Relaxed structures: Fd-3m ZnAl2S4(100) on P3221 SiO2(01-11)

2 cells of ZnAl2S4(100) on 3 of SiO2(01-11), with [010] along [10-1-1]; the film is strained by +3.6% and −3.1% in the plane and −0.1% along its normal. The learned potential PET-MAD placed the film on the substrate, for up to three pairs of terminations. DFT then relaxed up to 6 Å on each side of the interface, with the rest of the substrate held and the rest of the film rigid, and the same atoms of each slab alone.

The interface (32 Al, 108 O, 64 S, 54 Si and 16 Zn atoms), relaxed in r2SCAN+rVV10:
274
Lattice="7.311 6.8404 0 -7.311 6.8404 0 0 0 56" pbc="T T F"
O -1.329 5.478 7.561
O 3.545 5.478 7.561
O 1.108 12.318 7.561
O -3.066 3.472 8.361
O 1.808 3.472 8.361
O -0.629 10.313 8.361
Si -2.143 4.816 8.676
Si 2.731 4.816 8.676
Si 0.294 11.656 8.676
O -0.113 1.616 8.826
O -2.55 8.456 8.826
O 2.324 8.456 8.826
Si 1.31 2.265 9.246
Si -1.127 9.106 9.246
Si 3.747 9.106 9.246
O -5.008 7.83 9.374
O -0.134 7.83 9.374
O 4.74 7.83 9.374
O -3.228 5.864 9.465
O 1.646 5.864 9.465
Si -3.504 7.403 9.531
Si 1.37 7.403 9.531
Si 6.244 7.403 9.531
O -0.791 12.705 9.465
O -1.294 4.306 10.034
O 3.58 4.306 10.034
O 1.143 11.146 10.034
O 1.1 2.708 10.806
O -1.337 9.549 10.806
O 3.537 9.549 10.806
O -0.722 0.84 11.477
O -3.159 7.68 11.477
O 1.715 7.68 11.477
Si -1.28 4.703 11.565
Si 3.594 4.703 11.565
Si 1.157 11.543 11.565
O -5.162 5.973 11.848
O -0.288 5.973 11.848
O 4.586 5.973 11.848
Si 0.173 2.236 11.999
Si -2.264 9.077 11.999
Si 2.61 9.077 11.999
O -2.695 5.136 12.2
O 2.179 5.136 12.2
O -0.258 11.976 12.2
O -0.857 3.386 12.428
Si -3.714 6.329 12.419
Si 1.16 6.329 12.419
Si 6.034 6.329 12.419
O -3.294 10.226 12.428
O 1.58 10.226 12.428
O 1.107 1.922 13.254
O -1.33 8.762 13.254
O 3.544 8.762 13.254
O -3.767 6.646 13.995
O 1.107 6.646 13.995
O 5.981 6.646 13.995
Si 1.132 2.183 14.85
Si -1.305 9.024 14.85
Si 3.569 9.024 14.85
O -0.762 5.115 14.998
O 4.112 5.115 14.998
O 1.675 11.955 14.998
O -2.782 3.445 15.17
O 2.092 3.444 15.17
O -0.345 10.285 15.17
Si -4.701 6.402 15.285
Si 0.173 6.402 15.285
Si 5.047 6.402 15.285
O -0.345 2.519 15.4
O -2.782 9.36 15.4
O 2.092 9.36 15.4
O -5.636 7.689 15.572
O -0.762 7.689 15.572
O 4.112 7.689 15.572
Si -1.305 3.78 15.721
Si 3.569 3.78 15.721
Si 1.132 10.621 15.721
O -3.767 6.158 16.576
O 1.107 6.158 16.576
O 5.981 6.158 16.576
O -1.33 4.042 17.316
O 3.544 4.042 17.316
O 1.107 10.882 17.316
Si -3.742 6.419 18.171
Si 1.132 6.419 18.171
Si 6.006 6.419 18.171
O 1.675 2.51 18.32
O -0.762 9.351 18.32
O 4.112 9.351 18.32
O -0.345 0.84 18.492
O -2.782 7.68 18.492
O 2.092 7.68 18.492
Si -2.264 3.797 18.607
Si 2.61 3.797 18.607
Si 0.173 10.638 18.607
O -5.219 6.755 18.722
O -0.345 6.755 18.722
O 4.529 6.755 18.722
O -3.199 5.085 18.894
O 1.675 5.085 18.894
O -0.762 11.925 18.894
Si 1.132 1.176 19.042
Si -1.305 8.016 19.042
Si 3.569 8.016 19.042
O -1.33 3.553 19.897
O 3.544 3.553 19.897
O 1.107 10.393 19.897
O 1.107 1.437 20.638
O -1.33 8.277 20.638
O 3.544 8.277 20.638
Si -1.303 3.813 21.491
Si 3.584 3.832 21.5
O -3.279 6.766 21.536
Si 1.102 10.65 21.485
O 6.608 6.742 21.637
O 1.664 6.762 21.554
O -5.265 5.091 21.718
O -0.328 5.062 21.806
O 4.546 5.098 21.798
Si -2.303 8.003 21.893
Si 2.589 8.041 21.918
Si 0.2 1.207 21.953
O -2.792 4.176 21.988
O -0.371 10.971 22.048
O 2.122 4.194 22.095
O -0.779 2.468 22.204
O -3.172 9.331 22.221
O 1.662 9.332 22.213
Si -3.791 5.418 22.264
Si 1.136 5.46 22.345
Si -1.288 12.267 22.359
O -1.408 7.58 23.172
O 3.45 7.785 23.249
O -6.169 7.867 23.258
O -3.897 5.647 23.845
O 6.026 5.741 23.939
O 1.091 5.9 23.911
O -0.361 3.97 24.748
Si -1.298 7.817 24.758
Si 3.681 8.11 24.818
Si 1.24 1.185 24.872
O -2.528 2.447 24.901
O 4.217 4.168 24.912
O -0.139 8.886 25.008
O 1.442 10.978 24.97
Si -4.755 5.315 25.181
Si 0.363 5.342 25.244
O 2.205 2.452 25.251
Si 5.135 5.492 25.262
O -2.694 8.381 25.308
O -0.21 1.464 25.513
O -1.02 6.345 25.522
O 4.168 6.754 25.531
Si -1.118 2.799 25.6
O -5.526 6.685 25.558
O 2.359 8.58 25.612
Si 1.116 9.592 25.746
Si -3.597 9.67 25.655
O -3.717 4.856 26.279
O 1.281 5.393 26.515
O -1.254 12.117 26.542
Al -2.243 5.437 26.924
S -1.224 3.531 27.551
S -3.435 10.178 27.747
S 0.56 9.785 27.8
Al -1.254 11.096 27.901
Zn 2.092 4.879 28.069
S -2.527 7.124 28.184
Zn -4.118 6.548 29.52
S -1.275 11.587 30.153
S -1.189 1.603 30.295
S 2.277 4.708 30.335
S -1.275 4.717 30.523
S -4.83 4.699 30.577
S -4.873 8.414 30.639
S 2.51 8.382 30.613
S -1.186 8.538 30.628
Al -3.045 9.95 30.678
Al 0.683 9.863 30.67
Al -2.961 3.09 30.798
Al 0.432 3.201 30.782
Zn 6.101 6.682 31.712
Zn -1.191 6.589 31.798
S 0.801 3.195 33.041
Al -4.858 4.924 33.039
Al -4.861 8.29 33.033
Al 2.455 8.309 32.98
S -3.228 10.104 32.975
S 0.783 10.077 32.996
S -3.194 3.183 33.079
Al 2.427 4.945 33.121
S -6.575 6.605 33.105
S -3.178 6.617 33.142
S 0.772 6.615 33.134
S 4.151 6.593 33.093
Zn -1.206 3.203 34.241
Zn -1.206 10.043 34.241
S -4.869 5.03 35.456
S 2.442 5.03 35.456
Al -6.687 6.622 35.545
Al -3.033 6.62 35.541
Al 0.624 6.622 35.545
Al 4.278 6.621 35.541
S -4.854 8.215 35.456
S 2.457 8.215 35.456
S -1.199 1.373 35.63
S -1.214 5.031 35.63
S -1.199 8.213 35.63
S -1.214 11.871 35.63
Zn 2.451 3.201 36.846
Zn 2.451 10.041 36.846
S -6.829 6.615 37.936
S -2.894 6.63 37.935
S 0.483 6.615 37.936
S 4.417 6.63 37.935
Al -1.207 1.494 38.035
Al -1.207 4.915 38.035
Al -1.207 8.335 38.035
Al -1.207 11.756 38.035
S -2.893 3.211 38.135
S 0.483 3.197 38.133
S 0.482 10.038 38.133
S -2.893 10.052 38.135
Zn -4.861 6.623 39.225
Zn 2.45 6.623 39.225
S -1.213 1.61 40.44
S -1.198 4.795 40.44
S -1.213 8.45 40.44
S -1.198 11.635 40.44
Al -3.032 3.201 40.529
Al 0.623 3.2 40.525
Al -3.032 10.042 40.529
Al 0.623 10.041 40.525
S -4.855 4.793 40.614
S 2.456 4.793 40.614
S -4.869 8.451 40.614
S 2.442 8.451 40.614
Zn -1.205 6.621 41.831
Zn 6.106 6.621 41.831
S -3.219 3.212 42.912
S 0.721 3.196 42.936
S -3.238 6.574 42.947
S 4.073 6.574 42.947
S 0.721 10.036 42.936
S -3.219 10.052 42.912
Al -4.936 4.878 43.034
Al 2.375 4.878 43.034
Al -4.912 8.309 43.024
Al 2.399 8.309 43.024
S -6.571 6.593 43.203
S 0.74 6.593 43.203
Zn -1.259 3.466 44.196
Zn -1.259 10.307 44.196
Al -3.012 6.526 45.202
Al 4.299 6.526 45.202
S -1.326 1.414 45.331
S -1.326 8.254 45.331
S -4.783 8.163 45.394
S 2.528 8.163 45.394
S -4.828 4.997 45.558
S 2.483 4.997 45.558
S -1.272 5.102 45.782
Al -6.764 6.689 45.758
Al 0.547 6.689 45.758
S -1.272 11.942 45.782
Zn 3.244 3.119 46.672
Zn 3.244 9.959 46.672
Al -1.247 1.649 47.575
Al -1.247 8.489 47.575
S -6.834 7.275 48.002
S 0.477 7.275 48.002
S -2.904 9.488 48.496
S 4.407 9.488 48.496

The strained slab of Fd-3m ZnAl2S4(100) alone (32 Al, 64 S and 16 Zn atoms), relaxed in r2SCAN+rVV10:
112
Lattice="7.311 6.8404 0 -7.311 6.8404 0 0 0 34.56" pbc="T T F"
S 0.751 6.392 6.761
S -2.939 6.575 6.924
S 0.664 10.299 7.345
S -3.337 10.54 7.337
Zn 2.354 5.341 7.748
Al -1.26 11.06 7.777
Al -1.047 6.56 8.014
Zn -4.206 6.587 8.679
S -1.198 1.712 9.603
S -1.177 8.35 9.629
Al 0.79 9.896 9.647
S -1.206 4.83 9.709
Al -3.204 10.071 9.81
S -4.764 4.772 9.949
S -4.927 8.43 9.883
S 2.569 8.372 9.876
S -1.299 11.6 9.925
S 2.293 4.782 10.007
Al -3.021 3.127 10.084
Al 0.499 3.207 10.127
Zn 6.081 6.8 11.098
Zn -1.196 6.653 11.226
S -3.192 10.007 12.234
S 0.751 10.017 12.169
Al -4.902 4.888 12.344
Al -4.844 8.296 12.348
Al 2.431 8.325 12.275
S -3.171 3.201 12.367
S 0.776 3.18 12.384
Al 2.468 4.913 12.395
S -6.561 6.625 12.427
S 4.139 6.628 12.445
S -3.18 6.602 12.457
S 0.764 6.612 12.473
Zn -1.204 3.201 13.549
Zn -1.204 10.041 13.549
S -4.867 5.028 14.765
S 2.444 5.028 14.765
Al -3.031 6.619 14.849
Al 4.28 6.619 14.849
S -4.852 8.213 14.764
S 2.459 8.213 14.764
S -1.197 1.371 14.939
S -1.212 5.029 14.939
Al -6.685 6.62 14.853
Al 0.626 6.62 14.853
S -1.197 8.212 14.939
S -1.212 11.869 14.939
Zn 2.453 3.199 16.155
Zn 2.453 10.039 16.155
S -6.827 6.613 17.244
S -2.893 6.628 17.243
S 0.484 6.613 17.244
S 4.419 6.628 17.243
Al -1.205 1.493 17.344
Al -1.205 4.913 17.344
Al -1.205 8.333 17.344
Al -1.205 11.754 17.344
S -2.891 3.209 17.444
S 0.484 3.196 17.441
S -2.891 10.05 17.444
S 0.484 10.036 17.441
Zn -4.859 6.621 18.533
Zn 2.452 6.621 18.533
S -1.211 1.608 19.749
S -1.196 4.793 19.749
S -1.211 8.448 19.749
S -1.196 11.633 19.749
Al -3.03 3.199 19.838
Al 0.625 3.198 19.833
Al -3.03 10.04 19.838
Al 0.625 10.039 19.833
S -4.853 4.791 19.923
S 2.458 4.791 19.923
S -4.868 8.449 19.923
S 2.444 8.449 19.923
Zn -1.203 6.619 21.139
Zn 6.108 6.619 21.139
S -3.217 3.21 22.221
S 0.723 3.194 22.245
S 0.723 10.034 22.245
S -3.217 10.05 22.221
Al -4.934 4.876 22.342
Al 2.377 4.876 22.342
S -3.236 6.572 22.255
S 4.075 6.572 22.255
Al -4.911 8.307 22.333
Al 2.4 8.307 22.333
S -6.569 6.591 22.511
S 0.742 6.591 22.511
Zn -1.257 3.465 23.504
Zn -1.257 10.305 23.504
Al -3.01 6.524 24.51
Al 4.301 6.524 24.51
S -1.324 1.412 24.639
S -1.324 8.252 24.639
S -4.781 8.161 24.702
S 2.53 8.161 24.702
S -4.827 4.996 24.867
S 2.485 4.996 24.867
S -1.27 5.1 25.09
Al -6.762 6.687 25.066
Al 0.549 6.687 25.066
S -1.27 11.94 25.09
Zn 3.246 3.117 25.98
Zn 3.246 9.957 25.98
Al -1.245 1.647 26.884
Al -1.245 8.487 26.884
S -6.832 7.273 27.311
S 0.479 7.273 27.311
S -2.902 9.486 27.804
S 4.409 9.486 27.804
